Relaxed structures: P4/nmm Ba2OTe(001) on Fd-3m Si(100)

5 cells of Ba2OTe(001) on 9 of Si(100), with [2-10] along [011]; the film is strained by +2.2% and +2.2% in the plane and −0.7% along its normal. The learned potential PET-MAD placed the film on the substrate, for up to three pairs of terminations. DFT then relaxed up to 6 Å on each side of the interface, with the rest of the substrate held and the rest of the film rigid, and the same atoms of each slab alone.

The strained slab of P4/nmm Ba2OTe(001) alone (40 Ba, 20 O and 20 Te atoms), relaxed in r2SCAN+rVV10:
80
Lattice="11.5209 0 0 0 11.5209 0 0 0 30.24" pbc="T T F"
Ba 2.035 2.045 6.918
Ba 6.643 4.35 6.919
Ba 11.252 6.655 6.918
Ba 4.341 8.957 6.918
Ba 8.949 11.264 6.919
Te 5.492 0.894 7.235
Te 10.101 3.197 7.235
Te 3.188 5.501 7.235
Te 7.797 7.806 7.235
Te 0.884 10.11 7.235
O 2.035 2.047 9.283
O 6.644 4.351 9.283
O 11.253 6.655 9.282
O 4.339 8.959 9.282
O 8.948 11.263 9.283
Ba 11.25 0.899 10.164
Ba 7.793 2.046 10.163
Ba 4.337 3.196 10.163
Ba 0.883 4.351 10.162
Ba 8.947 5.505 10.162
Ba 5.489 6.652 10.164
Ba 2.032 7.809 10.162
Ba 10.098 8.96 10.163
Ba 6.641 10.111 10.162
Ba 3.184 11.26 10.162
O 5.488 0.894 11.033
O 10.096 3.199 11.033
O 3.184 5.503 11.033
O 7.792 7.807 11.033
O 0.879 10.111 11.033
Te 2.034 2.046 13.119
Te 6.642 4.351 13.119
Te 11.251 6.655 13.119
Te 4.338 8.959 13.119
Te 8.946 11.263 13.119
Ba 5.488 0.895 13.461
Ba 10.097 3.199 13.461
Ba 3.184 5.503 13.461
Ba 7.792 7.807 13.461
Ba 0.88 10.112 13.461
Ba 2.03 2.046 16.783
Ba 6.638 4.351 16.783
Ba 11.247 6.655 16.783
Ba 4.334 8.959 16.783
Ba 8.943 11.263 16.783
Te 5.488 0.894 17.125
Te 10.096 3.198 17.125
Te 3.184 5.502 17.125
Te 7.792 7.806 17.125
Te 0.879 10.111 17.125
O 2.033 2.046 19.212
O 6.641 4.35 19.212
O 11.25 6.654 19.212
O 4.337 8.959 19.212
O 8.945 11.263 19.212
Ba 11.242 0.892 20.061
Ba 7.783 2.047 20.067
Ba 4.329 3.196 20.061
Ba 0.87 4.351 20.067
Ba 8.938 5.5 20.061
Ba 5.479 6.655 20.067
Ba 2.025 7.805 20.061
Ba 10.087 8.959 20.067
Ba 6.634 10.109 20.061
Ba 3.174 11.263 20.067
O 5.496 0.901 20.938
O 10.104 3.205 20.938
O 3.192 5.51 20.938
O 7.8 7.814 20.938
O 0.887 10.118 20.938
Te 2.039 2.048 22.991
Te 6.648 4.352 22.991
Te 11.256 6.656 22.991
Te 4.344 8.96 22.991
Te 8.952 11.264 22.991
Ba 5.493 0.896 23.306
Ba 10.101 3.2 23.306
Ba 3.189 5.505 23.306
Ba 7.797 7.809 23.306
Ba 0.884 10.113 23.306
